Relaxed crystal structures

HfTe2Se (P21/m), relaxed in r2SCAN+rVV10:
{"group": "P2_1/m", "cell": {"a": 5.938, "b": 3.833, "c": 10.07, "beta": 101.4}, "sites": [["Hf", "2e", 0.7591, 0.25, 0.3563], ["Se", "2e", 0.2255, 0.25, 0.4551], ["Te", "2e", 0.4418, 0.75, 0.1939], ["Te", "2e", 0.8938, 0.75, 0.1583]]}

BeTeCl2 (I-4m2), relaxed in r2SCAN+rVV10:
{"group": "I-4m2", "cell": {"a": 3.269, "c": 51.233}, "sites": [["Be", "2a", 0, 0, 0], ["Be", "4e", 0, 0, 0.1041], ["Cl", "4f", 0, 0.5, 0.9763], ["Cl", "4f", 0, 0.5, 0.0804], ["Cl", "4f", 0, 0.5, 0.8723], ["Te", "4f", 0, 0.5, 0.1918], ["Te", "2c", 0, 0.5, 0.25]]}

YOTeI (P4/nmm), relaxed in r2SCAN+rVV10:
{"group": "P4/nmm", "origin": 2, "cell": {"a": 3.965, "c": 13.556}, "sites": [["O", "2a", 0.75, 0.25, 0], ["Te", "2c", 0.25, 0.25, 0.4648], ["Y", "2c", 0.25, 0.25, 0.0787], ["I", "2c", 0.25, 0.25, 0.7823]]}

YOTeBr (P4/nmm), relaxed in r2SCAN+rVV10:
{"group": "P4/nmm", "origin": 2, "cell": {"a": 3.909, "c": 12.644}, "sites": [["O", "2a", 0.75, 0.25, 0], ["Te", "2c", 0.25, 0.25, 0.4613], ["Y", "2c", 0.25, 0.25, 0.0864], ["Br", "2c", 0.25, 0.25, 0.7856]]}

CaTeBrF (P4/nmm), relaxed in r2SCAN+rVV10:
{"group": "P4/nmm", "origin": 2, "cell": {"a": 3.934, "c": 12.427}, "sites": [["F", "2a", 0.75, 0.25, 0], ["Te", "2c", 0.25, 0.25, 0.4601], ["Ca", "2c", 0.25, 0.25, 0.1028], ["Br", "2c", 0.25, 0.25, 0.7896]]}

CaTeBrF (P4/nmm), relaxed in r2SCAN+rVV10:
{"group": "P4/nmm", "origin": 2, "cell": {"a": 3.943, "c": 24.436}, "sites": [["F", "4f", 0.75, 0.25, 0.1555], ["Ca", "2c", 0.25, 0.25, 0.2077], ["Ca", "2c", 0.25, 0.25, 0.8968], ["Br", "2c", 0.25, 0.25, 0.0501], ["Br", "2c", 0.25, 0.25, 0.7377], ["Te", "2c", 0.25, 0.25, 0.3889], ["Te", "2c", 0.25, 0.25, 0.5703]]}

CaTeBrF (P2221), relaxed in r2SCAN+rVV10:
{"group": "P222_1", "cell": {"a": 5.636, "b": 14.948, "c": 5.3}, "sites": [["F", "2a", 0.251, 0, 0], ["F", "2a", 0.7491, 0, 0], ["Ca", "2c", 0, 0.0869, 0.25], ["Ca", "2d", 0.5, 0.9126, 0.25], ["Br", "2c", 0, 0.822, 0.25], ["Br", "2d", 0.5, 0.182, 0.25], ["Te", "4e", 0.2256, 0.5741, 0.163]]}

CaTeBrF (P21/m), relaxed in r2SCAN+rVV10:
{"group": "P2_1/m", "cell": {"a": 3.937, "b": 3.934, "c": 12.423, "beta": 90.5}, "sites": [["F", "2e", 0.75, 0.25, 0], ["Te", "2e", 0.2561, 0.25, 0.4601], ["Ca", "2e", 0.2529, 0.25, 0.1028], ["Br", "2e", 0.2443, 0.25, 0.7896]]}
